Relaxed structures from a DFT study of Al at the Σ13 (320)[001] symmetric tilt grain boundary in fcc Cu

They can include metastable forms and reference structures, such as a clean host or a free molecule. Learned potentials proposed many of the starting structures, and made any amorphous part.

A periodic cell (AlCu149), relaxed in r2SCAN with the first 24 atoms held:
150
Lattice="5.3635 6.4461 0 -5.3635 6.4461 0 0 0 25.2424" pbc="T T T"
Cu -1.787 2.502 0
Cu 1.788 2.502 0
Cu -3.575 6.273 0
Cu 0 6.273 0
Cu 3.576 6.273 0
Cu 0 8.948 0
Cu -1.787 4.928 1.133
Cu 1.788 4.928 1.133
Cu 0 11.374 1.133
Cu 0 1.008 1.271
Cu -1.787 7.453 1.271
Cu 1.788 7.454 1.271
Cu 0 3.432 1.736
Cu -1.787 9.878 1.736
Cu 1.788 9.878 1.736
Cu 0 3.432 23.506
Cu -1.787 9.878 23.506
Cu 1.788 9.878 23.506
Cu 0 1.008 23.971
Cu -1.787 7.453 23.971
Cu 1.788 7.454 23.971
Cu -1.787 4.928 24.109
Cu 1.788 4.928 24.109
Cu 0 11.374 24.109
Cu -3.576 5.952 2.45
Cu 0 5.953 2.45
Cu 3.576 5.953 2.45
Cu -3.576 8.452 2.713
Cu 0 8.452 2.714
Cu 3.576 8.452 2.714
Cu -1.787 4.429 3.437
Cu 1.788 4.431 3.437
Cu 0 10.875 3.437
Cu 0.001 0.512 3.813
Cu -1.789 6.958 3.812
Cu 1.788 6.959 3.813
Cu 0.002 2.962 4.279
Cu -1.79 9.409 4.279
Cu 1.788 9.408 4.279
Cu -3.574 5.442 4.882
Cu 0.001 5.446 4.881
Cu 3.577 5.446 4.882
Cu -3.576 7.94 5.256
Cu -0.003 7.941 5.256
Cu 3.578 7.941 5.256
Cu -1.784 3.952 5.853
Cu 1.788 3.955 5.854
Cu -0.002 10.397 5.853
Cu -1.79 6.439 6.307
Cu 1.788 6.444 6.307
Cu 0.003 12.885 6.307
Cu 0.005 2.482 6.757
Cu -1.792 8.928 6.757
Cu 1.788 8.928 6.753
Cu -3.575 4.931 7.357
Cu 0.002 4.944 7.354
Cu 3.574 4.944 7.355
Cu -3.576 7.43 7.734
Cu -0.007 7.437 7.729
Cu 3.581 7.437 7.729
Cu -1.778 3.472 8.325
Cu 1.788 3.474 8.329
Cu -0.008 9.918 8.325
Cu -1.79 5.917 8.801
Cu 1.788 5.929 8.8
Cu 0.003 12.362 8.802
Cu 0.01 2.002 9.179
Cu -1.798 8.448 9.179
Cu 1.788 8.457 9.169
Cu -3.575 4.423 9.908
Cu 0.013 4.437 9.892
Cu 3.563 4.437 9.893
Cu -3.575 6.917 10.171
Cu -0.005 6.932 10.167
Cu 3.581 6.931 10.168
Cu -1.757 3.013 10.86
Cu 1.787 2.993 10.878
Cu -0.031 9.46 10.86
Cu -1.781 5.422 11.35
Cu 1.787 5.41 11.359
Cu -0.006 11.868 11.351
Cu 0.005 1.496 11.494
Cu -1.793 7.943 11.494
Al 1.787 7.972 11.511
Cu 0.001 3.912 12.625
Cu -3.575 6.585 12.624
Cu -0.006 6.584 12.637
Cu 3.582 6.583 12.637
Cu -1.791 10.358 12.625
Cu 1.788 10.359 12.634
Cu 0.006 1.48 13.763
Cu -1.792 7.927 13.763
Cu 1.787 7.908 13.8
Cu -1.793 5.401 13.9
Cu 1.787 5.4 13.906
Cu 0.005 11.847 13.901
Cu -1.786 2.975 14.365
Cu 1.788 2.981 14.363
Cu 0 9.421 14.365
Cu -3.575 6.902 15.08
Cu -0.015 6.9 15.095
Cu 3.591 6.901 15.095
Cu -3.575 4.403 15.349
Cu -0.003 4.407 15.343
Cu 3.579 4.407 15.343
Cu 0.004 1.985 16.068
Cu -1.791 8.432 16.068
Cu 1.789 8.432 16.088
Cu 1.788 5.908 16.443
Cu -1.795 5.9 16.452
Cu 0.008 12.346 16.452
Cu -1.785 3.453 16.913
Cu 1.788 3.459 16.91
Cu -0.003 9.9 16.913
Cu -3.575 7.42 17.513
Cu -0.004 7.421 17.519
Cu 3.58 7.421 17.519
Cu -3.576 4.92 17.894
Cu 0 4.926 17.886
Cu 3.575 4.927 17.886
Cu 0.003 2.47 18.487
Cu -1.79 8.916 18.487
Cu 1.788 8.915 18.494
Cu -1.789 6.428 18.94
Cu 1.788 6.43 18.938
Cu 0.002 12.874 18.94
Cu -1.784 3.94 19.389
Cu 1.788 3.943 19.387
Cu -0.003 10.387 19.389
Cu -3.575 7.931 19.988
Cu -0.001 7.932 19.991
Cu 3.578 7.932 19.99
Cu -3.575 5.435 20.363
Cu 0.001 5.436 20.361
Cu 3.575 5.437 20.361
Cu 0.002 2.955 20.963
Cu -1.789 9.401 20.964
Cu 1.788 9.402 20.965
Cu 0.001 0.506 21.431
Cu -1.788 6.952 21.431
Cu 1.788 6.953 21.43
Cu -1.787 4.425 21.805
Cu 1.788 4.426 21.805
Cu -0.001 10.871 21.805
Cu -3.575 8.448 22.53
Cu 0 8.449 22.53
Cu 3.576 8.449 22.529
Cu -3.576 5.95 22.793
Cu 0 5.951 22.793
Cu 3.575 5.951 22.793

A periodic cell (Cu150), relaxed in r2SCAN with the first 24 atoms held:
150
Lattice="5.3635 6.4461 0 -5.3635 6.4461 0 0 0 25.2424" pbc="T T T"
Cu -1.787 2.502 0
Cu 1.788 2.502 0
Cu -3.575 6.273 0
Cu 0 6.273 0
Cu 3.576 6.273 0
Cu 0 8.948 0
Cu -1.787 4.928 1.133
Cu 1.788 4.928 1.133
Cu 0 11.374 1.133
Cu 0 1.008 1.271
Cu -1.787 7.453 1.271
Cu 1.788 7.454 1.271
Cu 0 3.432 1.736
Cu -1.787 9.878 1.736
Cu 1.788 9.878 1.736
Cu 0 3.432 23.506
Cu -1.787 9.878 23.506
Cu 1.788 9.878 23.506
Cu 0 1.008 23.971
Cu -1.787 7.453 23.971
Cu 1.788 7.454 23.971
Cu -1.787 4.928 24.109
Cu 1.788 4.928 24.109
Cu 0 11.374 24.109
Cu -3.576 5.953 2.451
Cu 0 5.953 2.451
Cu 3.576 5.953 2.451
Cu -3.576 8.451 2.716
Cu 0 8.451 2.716
Cu 3.575 8.451 2.717
Cu -1.788 4.429 3.44
Cu 1.788 4.429 3.44
Cu 0 10.875 3.44
Cu 0 0.511 3.816
Cu -1.788 6.957 3.816
Cu 1.788 6.957 3.816
Cu 0 2.961 4.284
Cu -1.788 9.407 4.284
Cu 1.787 9.407 4.284
Cu -3.575 5.443 4.885
Cu 0.001 5.443 4.885
Cu 3.576 5.444 4.885
Cu -3.576 7.939 5.261
Cu 0 7.939 5.261
Cu 3.575 7.939 5.261
Cu -1.787 3.951 5.86
Cu 1.788 3.951 5.86
Cu 0 10.397 5.86
Cu -1.788 6.439 6.311
Cu 1.788 6.439 6.311
Cu 0 12.885 6.311
Cu 0 2.481 6.762
Cu -1.788 8.927 6.762
Cu 1.788 8.927 6.762
Cu -3.575 4.939 7.361
Cu 0 4.939 7.361
Cu 3.576 4.939 7.361
Cu -3.576 7.435 7.737
Cu -0.001 7.435 7.737
Cu 3.575 7.435 7.737
Cu -1.787 3.471 8.338
Cu 1.788 3.471 8.338
Cu 0 9.917 8.338
Cu -1.788 5.921 8.806
Cu 1.788 5.921 8.806
Cu 0 12.367 8.807
Cu 0 2.003 9.183
Cu -1.788 8.449 9.183
Cu 1.788 8.449 9.182
Cu -3.576 4.427 9.905
Cu 0 4.427 9.905
Cu 3.576 4.427 9.905
Cu -3.576 6.926 10.171
Cu 0 6.925 10.171
Cu 3.576 6.925 10.171
Cu -1.788 3 10.886
Cu 1.788 3.001 10.886
Cu 0 9.447 10.886
Cu -1.788 5.424 11.351
Cu 1.788 5.424 11.351
Cu 0 11.87 11.352
Cu 0 1.503 11.49
Cu -1.788 7.95 11.489
Cu 1.788 7.95 11.489
Cu 0 3.927 12.622
Cu -3.575 6.604 12.623
Cu 0 6.604 12.622
Cu 3.576 6.604 12.623
Cu -1.788 10.373 12.622
Cu 1.788 10.373 12.622
Cu 0.001 1.502 13.756
Cu -1.787 7.949 13.756
Cu 1.789 7.949 13.756
Cu -1.787 5.423 13.893
Cu 1.788 5.423 13.893
Cu 0 11.869 13.893
Cu -1.787 3 14.358
Cu 1.789 3 14.357
Cu 0.001 9.446 14.358
Cu -3.575 6.924 15.074
Cu 0.001 6.924 15.074
Cu 3.576 6.924 15.074
Cu -3.575 4.426 15.338
Cu 0 4.426 15.338
Cu 3.576 4.426 15.338
Cu 0.001 2.002 16.062
Cu -1.787 8.448 16.062
Cu 1.788 8.448 16.062
Cu -1.787 5.92 16.438
Cu 1.788 5.92 16.438
Cu 0.001 12.366 16.438
Cu -1.788 3.47 16.905
Cu 1.788 3.47 16.905
Cu 0 9.916 16.905
Cu -3.575 7.434 17.507
Cu 0.001 7.434 17.507
Cu 3.576 7.434 17.507
Cu -3.576 4.938 17.881
Cu 0 4.938 17.881
Cu 3.575 4.938 17.881
Cu 0.001 2.48 18.481
Cu -1.787 8.926 18.481
Cu 1.788 8.926 18.481
Cu -1.787 6.439 18.932
Cu 1.788 6.439 18.932
Cu 0 12.885 18.932
Cu -1.788 3.951 19.383
Cu 1.788 3.951 19.383
Cu 0 10.397 19.383
Cu -3.575 7.939 19.983
Cu 0.001 7.939 19.983
Cu 3.577 7.939 19.983
Cu -3.576 5.443 20.357
Cu 0 5.443 20.357
Cu 3.576 5.443 20.357
Cu 0.001 2.961 20.959
Cu -1.787 9.407 20.96
Cu 1.788 9.407 20.959
Cu 0 0.511 21.427
Cu -1.788 6.957 21.427
Cu 1.788 6.957 21.427
Cu -1.788 4.429 21.802
Cu 1.788 4.429 21.803
Cu 0 10.875 21.802
Cu -3.575 8.451 22.527
Cu 0.001 8.451 22.526
Cu 3.576 8.451 22.526
Cu -3.576 5.953 22.791
Cu 0 5.953 22.791
Cu 3.576 5.953 22.791

A slab (AlCu149), relaxed in r2SCAN with the first 24 atoms held:
150
Lattice="5.3635 6.4461 0 -5.3635 6.4461 0 0 0 37.28" pbc="T T F"
Cu 0.001 3.443 16.398
Cu -1.787 9.889 16.398
Cu 1.788 9.889 16.398
Cu 0.001 1.024 16.873
Cu -1.787 7.47 16.873
Cu 1.788 7.47 16.873
Cu -1.787 4.942 17.011
Cu 1.788 4.942 17.011
Cu 0.001 11.388 17.011
Cu -1.787 2.52 18.138
Cu 1.788 2.519 18.138
Cu -3.575 6.287 18.144
Cu 0.001 6.287 18.144
Cu 3.576 6.287 18.144
Cu 0.001 8.966 18.138
Cu -1.787 4.937 19.281
Cu 1.788 4.937 19.281
Cu 0.001 11.383 19.281
Cu 0.001 1.023 19.424
Cu -1.787 7.469 19.424
Cu 1.788 7.469 19.424
Cu 0.001 3.444 19.907
Cu -1.787 9.89 19.907
Cu 1.788 9.89 19.907
Cu 0.005 1.517 6.507
Cu -1.825 7.912 6.491
Cu 1.825 7.913 6.491
Cu -1.799 5.464 6.936
Cu 1.802 5.465 6.936
Cu 0.003 11.95 6.925
Al 0 9.447 7.238
Cu -1.793 2.988 7.357
Cu 1.798 2.99 7.358
Cu -3.583 6.949 7.845
Cu 0.001 6.938 7.794
Cu 3.588 6.95 7.842
Cu -3.58 4.463 8.276
Cu 0.001 4.456 8.273
Cu 3.584 4.465 8.276
Cu 0.002 2.011 8.867
Cu -1.784 8.454 8.866
Cu 1.788 8.453 8.865
Cu -1.784 5.963 9.341
Cu 1.788 5.963 9.34
Cu 0.002 12.41 9.363
Cu -1.789 3.487 9.821
Cu 1.792 3.487 9.822
Cu 0.001 9.926 9.817
Cu 0.002 7.448 10.329
Cu -3.575 7.45 10.353
Cu 3.577 7.448 10.351
Cu -3.572 4.961 10.795
Cu 0.001 4.962 10.793
Cu 3.575 4.961 10.795
Cu 0.001 2.486 11.332
Cu -1.787 8.933 11.337
Cu 1.79 8.933 11.336
Cu 0 0.01 11.833
Cu -1.784 6.459 11.819
Cu 1.786 6.458 11.818
Cu -1.785 3.963 12.284
Cu 1.787 3.962 12.284
Cu 0.002 10.409 12.283
Cu 0.002 7.951 12.84
Cu 3.576 7.95 12.85
Cu -3.575 7.95 12.851
Cu -3.571 5.461 13.258
Cu 0.001 5.46 13.259
Cu 3.573 5.46 13.258
Cu 0.001 2.97 13.834
Cu -1.786 9.419 13.836
Cu 1.789 9.419 13.836
Cu 0 0.526 14.323
Cu -1.785 6.974 14.318
Cu 1.787 6.973 14.318
Cu -1.785 4.44 14.704
Cu 1.787 4.439 14.704
Cu 0.001 10.887 14.703
Cu -3.575 8.463 15.41
Cu 0 8.464 15.407
Cu 3.575 8.463 15.41
Cu -3.574 5.968 15.69
Cu 0 5.968 15.692
Cu 3.575 5.967 15.691
Cu -3.575 5.969 20.596
Cu 0 5.969 20.596
Cu 3.576 5.969 20.596
Cu -3.575 8.465 20.883
Cu 0.001 8.465 20.884
Cu 3.576 8.464 20.883
Cu -1.787 4.444 21.594
Cu 1.789 4.444 21.594
Cu 0.001 10.89 21.595
Cu 0.001 0.53 21.972
Cu -1.787 6.976 21.973
Cu 1.789 6.976 21.972
Cu 0.001 2.976 22.46
Cu -1.787 9.422 22.46
Cu 1.789 9.422 22.46
Cu -3.574 5.466 23.028
Cu 0.002 5.466 23.028
Cu 3.577 5.466 23.028
Cu -3.574 7.956 23.444
Cu 0.002 7.956 23.444
Cu 3.577 7.956 23.444
Cu -1.786 3.969 24.017
Cu 1.789 3.969 24.017
Cu 0.002 10.415 24.018
Cu 0.002 0.019 24.47
Cu -1.786 6.465 24.47
Cu 1.789 6.465 24.47
Cu 0.001 2.491 24.961
Cu -1.787 8.938 24.96
Cu 1.789 8.938 24.96
Cu -3.574 4.97 25.487
Cu 0.001 4.97 25.488
Cu 3.577 4.97 25.487
Cu -3.574 7.459 25.947
Cu 0.002 7.459 25.947
Cu 3.577 7.459 25.947
Cu -1.786 3.483 26.483
Cu 1.789 3.483 26.484
Cu 0.002 9.929 26.484
Cu -1.786 5.968 26.954
Cu 1.79 5.968 26.954
Cu 0.002 12.414 26.954
Cu 0.002 2.009 27.443
Cu -1.786 8.456 27.443
Cu 1.79 8.456 27.443
Cu -3.573 4.48 27.951
Cu 0.002 4.48 27.951
Cu 3.578 4.48 27.951
Cu -3.573 6.978 28.417
Cu 0.002 6.978 28.418
Cu 3.578 6.978 28.417
Cu -1.785 2.981 29.001
Cu 1.79 2.981 29.001
Cu 0.003 9.427 29.001
Cu -1.785 5.467 29.465
Cu 1.79 5.467 29.465
Cu 0.003 11.913 29.465
Cu 0.002 1.515 29.917
Cu -1.785 7.961 29.917
Cu 1.79 7.961 29.918
Cu 0.003 3.996 30.354
Cu -1.785 10.443 30.354
Cu 1.791 10.443 30.354
Cu -3.573 6.476 30.774
Cu 0.002 6.476 30.774
Cu 3.578 6.476 30.774

A slab (AlCu149), relaxed in r2SCAN with the first 24 atoms held:
150
Lattice="5.3635 6.4461 0 -5.3635 6.4461 0 0 0 37.28" pbc="T T F"
Cu 0.001 3.443 16.398
Cu -1.787 9.889 16.398
Cu 1.788 9.889 16.398
Cu 0.001 1.024 16.873
Cu -1.787 7.47 16.873
Cu 1.788 7.47 16.873
Cu -1.787 4.942 17.011
Cu 1.788 4.942 17.011
Cu 0.001 11.388 17.011
Cu -1.787 2.52 18.138
Cu 1.788 2.519 18.138
Cu -3.575 6.287 18.144
Cu 0.001 6.287 18.144
Cu 3.576 6.287 18.144
Cu 0.001 8.966 18.138
Cu -1.787 4.937 19.281
Cu 1.788 4.937 19.281
Cu 0.001 11.383 19.281
Cu 0.001 1.023 19.424
Cu -1.787 7.469 19.424
Cu 1.788 7.469 19.424
Cu 0.001 3.444 19.907
Cu -1.787 9.89 19.907
Cu 1.788 9.89 19.907
Cu 0.002 1.496 6.51
Cu -1.786 7.942 6.51
Cu 1.79 7.943 6.509
Cu -1.785 5.474 6.939
Cu 1.79 5.475 6.939
Cu 0.002 11.92 6.938
Cu -1.786 2.986 7.36
Cu 1.79 2.986 7.36
Cu 0.002 9.432 7.359
Cu -3.573 6.943 7.829
Cu 0.002 6.944 7.829
Cu 3.577 6.944 7.829
Cu -3.574 4.455 8.28
Cu 0.002 4.456 8.282
Cu 3.578 4.456 8.282
Cu 0.002 2.005 8.866
Cu -1.786 8.451 8.866
Cu 1.79 8.452 8.866
Cu -1.786 5.961 9.347
Cu 1.79 5.961 9.347
Cu 0.002 12.407 9.346
Cu -1.786 3.485 9.825
Cu 1.79 3.485 9.825
Cu 0.002 9.931 9.824
Cu -3.574 7.449 10.347
Cu 0.001 7.449 10.347
Cu 3.577 7.449 10.347
Cu -3.574 4.962 10.796
Cu 0.001 4.962 10.797
Cu 3.577 4.962 10.797
Cu 0.001 2.486 11.333
Cu -1.786 8.933 11.333
Cu 1.789 8.932 11.333
Cu 0.001 0.012 11.824
Cu -1.787 6.458 11.824
Cu 1.789 6.458 11.824
Cu -1.787 3.963 12.285
Cu 1.789 3.963 12.284
Cu 0.001 10.409 12.285
Cu -3.574 7.95 12.85
Cu 0.001 7.95 12.85
Cu 3.577 7.95 12.85
Cu -3.574 5.46 13.257
Cu 0.001 5.46 13.259
Cu 3.577 5.46 13.259
Cu 0.001 2.972 13.833
Cu -1.787 9.418 13.833
Cu 1.789 9.417 13.834
Cu 0.001 0.527 14.32
Cu -1.787 6.973 14.32
Cu 1.789 6.972 14.32
Cu -1.787 4.44 14.704
Cu 1.789 4.44 14.703
Cu 0.001 10.886 14.704
Cu -3.575 8.463 15.412
Cu 0 8.463 15.41
Cu 3.576 8.463 15.411
Cu -3.575 5.968 15.69
Cu 0 5.968 15.691
Cu 3.577 5.968 15.691
Cu -3.575 5.971 20.592
Cu 0 5.97 20.595
Cu 3.576 5.97 20.595
Cu -3.575 8.464 20.885
Cu 0.001 8.464 20.884
Cu 3.576 8.465 20.883
Cu -1.787 4.443 21.593
Cu 1.788 4.444 21.593
Cu 0 10.89 21.593
Cu 0 0.53 21.974
Cu -1.787 6.975 21.974
Cu 1.788 6.976 21.973
Cu 0.002 2.975 22.459
Cu -1.788 9.421 22.459
Cu 1.788 9.422 22.463
Cu -3.574 5.469 23.017
Cu 0.003 5.466 23.026
Cu 3.576 5.466 23.026
Cu -3.574 7.955 23.445
Cu 0.001 7.956 23.443
Cu 3.577 7.956 23.443
Cu -1.784 3.968 24.016
Cu 1.789 3.968 24.017
Cu -0.001 10.414 24.015
Cu 0 0.018 24.472
Cu -1.785 6.464 24.472
Cu 1.79 6.466 24.471
Cu 0.002 2.491 24.96
Cu -1.787 8.937 24.96
Cu 1.79 8.938 24.965
Cu -3.574 4.97 25.468
Cu 0.003 4.971 25.485
Cu 3.576 4.971 25.485
Cu -3.575 7.455 25.946
Cu 0.001 7.459 25.948
Cu 3.577 7.458 25.948
Cu -1.783 3.481 26.484
Cu 1.789 3.48 26.484
Cu -0.001 9.928 26.483
Cu -1.785 5.966 26.958
Cu 1.79 5.968 26.955
Cu 0.001 12.412 26.958
Cu 0.004 2.006 27.445
Cu -1.788 8.453 27.444
Cu 1.79 8.458 27.446
Cu -3.574 4.488 27.925
Cu 0.004 4.479 27.949
Cu 3.575 4.48 27.949
Cu -3.573 6.979 28.417
Cu 0.005 6.979 28.416
Cu 3.574 6.98 28.416
Cu -1.78 2.984 29.005
Cu 1.79 2.982 29.004
Cu -0.002 9.431 29.005
Cu -1.778 5.471 29.475
Cu 1.79 5.473 29.463
Cu -0.005 11.918 29.475
Cu 0.008 1.518 29.918
Cu -1.791 7.964 29.917
Cu 1.789 7.971 29.942
Cu 0.01 4.004 30.358
Al 1.791 10.435 30.43
Cu -1.792 10.45 30.358
Cu -3.573 6.465 30.79
Cu 0.007 6.486 30.777
Cu 3.573 6.487 30.777

A slab (AlCu149), relaxed in r2SCAN with the first 24 atoms held:
150
Lattice="5.3635 6.4461 0 -5.3635 6.4461 0 0 0 37.28" pbc="T T F"
Cu 0.001 3.443 16.398
Cu -1.787 9.889 16.398
Cu 1.788 9.889 16.398
Cu 0.001 1.024 16.873
Cu -1.787 7.47 16.873
Cu 1.788 7.47 16.873
Cu -1.787 4.942 17.011
Cu 1.788 4.942 17.011
Cu 0.001 11.388 17.011
Cu -1.787 2.52 18.138
Cu 1.788 2.519 18.138
Cu -3.575 6.287 18.144
Cu 0.001 6.287 18.144
Cu 3.576 6.287 18.144
Cu 0.001 8.966 18.138
Cu -1.787 4.937 19.281
Cu 1.788 4.937 19.281
Cu 0.001 11.383 19.281
Cu 0.001 1.023 19.424
Cu -1.787 7.469 19.424
Cu 1.788 7.469 19.424
Cu 0.001 3.444 19.907
Cu -1.787 9.89 19.907
Cu 1.788 9.89 19.907
Cu 0.002 1.496 6.509
Cu -1.785 7.942 6.509
Cu 1.79 7.942 6.509
Cu -1.786 5.474 6.938
Cu 1.79 5.474 6.938
Cu 0.002 11.92 6.938
Cu -1.786 2.985 7.359
Cu 1.79 2.985 7.359
Cu 0.002 9.431 7.359
Cu -3.573 6.943 7.828
Cu 0.002 6.943 7.828
Cu 3.578 6.943 7.828
Cu -3.573 4.455 8.281
Cu 0.002 4.455 8.281
Cu 3.578 4.455 8.281
Cu 0.002 2.005 8.865
Cu -1.786 8.451 8.866
Cu 1.79 8.451 8.865
Cu -1.786 5.96 9.346
Cu 1.79 5.96 9.346
Cu 0.002 12.406 9.346
Cu -1.786 3.484 9.824
Cu 1.789 3.484 9.824
Cu 0.001 9.93 9.824
Cu -3.574 7.448 10.346
Cu 0.001 7.448 10.346
Cu 3.577 7.448 10.346
Cu -3.574 4.962 10.797
Cu 0.001 4.962 10.797
Cu 3.577 4.962 10.796
Cu 0.001 2.486 11.332
Cu -1.787 8.932 11.333
Cu 1.789 8.932 11.333
Cu 0.001 0.012 11.824
Cu -1.787 6.458 11.824
Cu 1.789 6.458 11.823
Cu -1.787 3.962 12.284
Cu 1.789 3.962 12.284
Cu 0.001 10.408 12.285
Cu -3.575 7.95 12.85
Cu 0.001 7.95 12.849
Cu 3.577 7.95 12.85
Cu -3.574 5.46 13.258
Cu 0.001 5.46 13.259
Cu 3.577 5.46 13.258
Cu 0.001 2.971 13.833
Cu -1.787 9.417 13.834
Cu 1.789 9.417 13.834
Cu 0.001 0.526 14.32
Cu -1.787 6.972 14.32
Cu 1.789 6.972 14.32
Cu -1.786 4.44 14.703
Cu 1.789 4.44 14.703
Cu 0.001 10.886 14.704
Cu -3.575 8.463 15.411
Cu 0 8.463 15.41
Cu 3.576 8.463 15.411
Cu -3.575 5.967 15.691
Cu 0.001 5.968 15.691
Cu 3.576 5.968 15.691
Cu -3.576 5.969 20.595
Cu 0 5.97 20.595
Cu 3.576 5.97 20.595
Cu -3.575 8.464 20.883
Cu 0 8.465 20.883
Cu 3.576 8.464 20.882
Cu -1.788 4.444 21.592
Cu 1.789 4.444 21.593
Cu 0.001 10.888 21.595
Cu 0 0.528 21.974
Cu -1.788 6.976 21.974
Cu 1.789 6.976 21.974
Cu 0.001 2.974 22.457
Cu -1.788 9.42 22.461
Cu 1.79 9.421 22.461
Cu -3.575 5.465 23.025
Cu 0.001 5.466 23.026
Cu 3.578 5.465 23.024
Cu -3.576 7.955 23.445
Cu 0.001 7.955 23.441
Cu 3.579 7.955 23.444
Cu -1.784 3.968 24.013
Cu 1.787 3.968 24.013
Cu 0.001 10.41 24.021
Cu 0.001 0.013 24.473
Cu -1.789 6.463 24.471
Cu 1.792 6.463 24.471
Cu 0.001 2.49 24.957
Cu -1.789 8.936 24.962
Cu 1.792 8.935 24.962
Cu -3.575 4.965 25.483
Cu 0.001 4.971 25.486
Cu 3.577 4.965 25.483
Cu -3.579 7.455 25.949
Cu 0.002 7.456 25.94
Cu 3.581 7.454 25.949
Cu -1.783 3.484 26.48
Cu 1.786 3.484 26.48
Cu 0.001 9.923 26.501
Cu -1.791 5.971 26.955
Cu 1.794 5.971 26.954
Cu 0.001 12.41 26.962
Cu 0.002 2.01 27.443
Cu -1.798 8.455 27.446
Cu 1.801 8.454 27.446
Cu 0.002 4.492 27.947
Cu -3.565 4.488 27.951
Cu 3.569 4.488 27.951
Cu -3.586 6.98 28.427
Cu 0.002 6.984 28.408
Cu 3.59 6.981 28.427
Cu -1.764 2.997 28.998
Cu 1.768 2.998 28.998
Al 0.002 9.425 29.086
Cu -1.78 5.496 29.465
Cu 1.784 5.496 29.464
Cu 0.002 11.919 29.492
Cu 0.002 1.533 29.937
Cu -1.834 7.97 29.939
Cu 1.837 7.97 29.939
Cu 0.002 4.036 30.364
Cu -1.841 10.464 30.381
Cu 1.845 10.464 30.38
Cu -3.584 6.482 30.798
Cu 0.002 6.529 30.771
Cu 3.587 6.482 30.797

A slab (AlCu150), relaxed in r2SCAN with the first 24 atoms held:
151
Lattice="5.3635 6.4461 0 -5.3635 6.4461 0 0 0 37.28" pbc="T T F"
Cu 0.001 3.443 16.398
Cu -1.787 9.889 16.398
Cu 1.788 9.889 16.398
Cu 0.001 1.024 16.873
Cu -1.787 7.47 16.873
Cu 1.788 7.47 16.873
Cu -1.787 4.942 17.011
Cu 1.788 4.942 17.011
Cu 0.001 11.388 17.011
Cu -1.787 2.52 18.138
Cu 1.788 2.519 18.138
Cu -3.575 6.287 18.144
Cu 0.001 6.287 18.144
Cu 3.576 6.287 18.144
Cu 0.001 8.966 18.138
Cu -1.787 4.937 19.281
Cu 1.788 4.937 19.281
Cu 0.001 11.383 19.281
Cu 0.001 1.023 19.424
Cu -1.787 7.469 19.424
Cu 1.788 7.469 19.424
Cu 0.001 3.444 19.907
Cu -1.787 9.89 19.907
Cu 1.788 9.89 19.907
Al -1.786 10.409 5.987
Cu -0.013 1.472 6.487
Cu 1.805 7.919 6.487
Cu -1.786 7.961 6.462
Cu -1.786 5.485 6.934
Cu 1.791 5.456 6.898
Cu 0.001 11.903 6.898
Cu 1.743 2.983 7.313
Cu 0.048 9.43 7.314
Cu -1.786 2.982 7.357
Cu -3.572 6.947 7.819
Cu 0.001 6.947 7.819
Cu 3.578 6.942 7.826
Cu -3.563 4.465 8.285
Cu -0.009 4.465 8.285
Cu 3.578 4.491 8.401
Cu -0.003 1.998 8.854
Cu 1.795 8.445 8.854
Cu -1.786 8.457 8.87
Cu -1.786 5.973 9.338
Cu 1.775 5.968 9.352
Cu 0.017 12.414 9.352
Cu -1.786 3.483 9.822
Cu 1.775 3.483 9.814
Cu 0.015 9.929 9.813
Cu 3.577 7.441 10.346
Cu -3.573 7.455 10.342
Cu 0 7.455 10.343
Cu -3.566 4.967 10.798
Cu -0.007 4.967 10.797
Cu 3.576 4.97 10.832
Cu -0.002 2.485 11.327
Cu -1.787 8.938 11.338
Cu 1.792 8.931 11.327
Cu 0.007 0.013 11.831
Cu -1.786 6.466 11.817
Cu 1.783 6.459 11.83
Cu -1.787 3.964 12.285
Cu 1.783 3.965 12.278
Cu 0.007 10.411 12.278
Cu -3.576 7.954 12.849
Cu 0.003 7.954 12.849
Cu 3.577 7.951 12.845
Cu -3.568 5.462 13.261
Cu -0.005 5.463 13.262
Cu 3.577 5.467 13.275
Cu -0.001 2.973 13.831
Cu -1.787 9.422 13.838
Cu 1.791 9.418 13.831
Cu 0.002 0.528 14.323
Cu -1.788 6.977 14.318
Cu 1.788 6.974 14.323
Cu -1.787 4.439 14.707
Cu 1.786 4.443 14.7
Cu 0.004 10.889 14.7
Cu -3.575 8.465 15.409
Cu 0 8.465 15.409
Cu 3.576 8.463 15.409
Cu -3.574 5.97 15.692
Cu -0.002 5.969 15.692
Cu 3.576 5.97 15.698
Cu -3.575 5.97 20.595
Cu 0 5.969 20.595
Cu 3.576 5.97 20.596
Cu -3.575 8.465 20.884
Cu 0.001 8.465 20.885
Cu 3.576 8.466 20.882
Cu -1.787 4.445 21.593
Cu 1.789 4.446 21.594
Cu 0.001 10.891 21.593
Cu 0.001 0.531 21.971
Cu -1.787 6.977 21.971
Cu 1.788 6.977 21.971
Cu 0.002 2.978 22.459
Cu -1.787 9.423 22.459
Cu 1.789 9.424 22.459
Cu -3.574 5.467 23.026
Cu 0.001 5.468 23.027
Cu 3.577 5.468 23.028
Cu -3.575 7.957 23.443
Cu 0.001 7.958 23.444
Cu 3.577 7.958 23.443
Cu -1.786 3.97 24.016
Cu 1.789 3.97 24.016
Cu 0.001 10.417 24.016
Cu 0.001 0.021 24.468
Cu -1.787 6.467 24.468
Cu 1.789 6.467 24.468
Cu 0.001 2.494 24.959
Cu -1.787 8.939 24.959
Cu 1.789 8.94 24.959
Cu -3.575 4.972 25.485
Cu 0.001 4.972 25.486
Cu 3.577 4.972 25.487
Cu -3.574 7.461 25.945
Cu 0.001 7.461 25.944
Cu 3.577 7.461 25.945
Cu -1.787 3.485 26.481
Cu 1.79 3.486 26.483
Cu 0.001 9.931 26.482
Cu -1.787 5.971 26.952
Cu 1.79 5.971 26.951
Cu 0.002 12.417 26.952
Cu 0.002 2.013 27.441
Cu -1.786 8.459 27.441
Cu 1.789 8.459 27.44
Cu -3.574 4.483 27.948
Cu 0.002 4.483 27.948
Cu 3.578 4.484 27.949
Cu -3.574 6.981 28.415
Cu 0.001 6.981 28.413
Cu 3.578 6.981 28.414
Cu -1.786 2.984 28.997
Cu 1.79 2.985 28.998
Cu 0.002 9.43 28.998
Cu -1.786 5.469 29.462
Cu 1.79 5.47 29.462
Cu 0.003 11.916 29.462
Cu 0.003 1.518 29.914
Cu -1.787 7.964 29.914
Cu 1.79 7.963 29.913
Cu 0.002 3.999 30.351
Cu -1.785 10.445 30.351
Cu 1.79 10.445 30.35
Cu -3.574 6.477 30.771
Cu 0.001 6.479 30.768
Cu 3.578 6.478 30.769
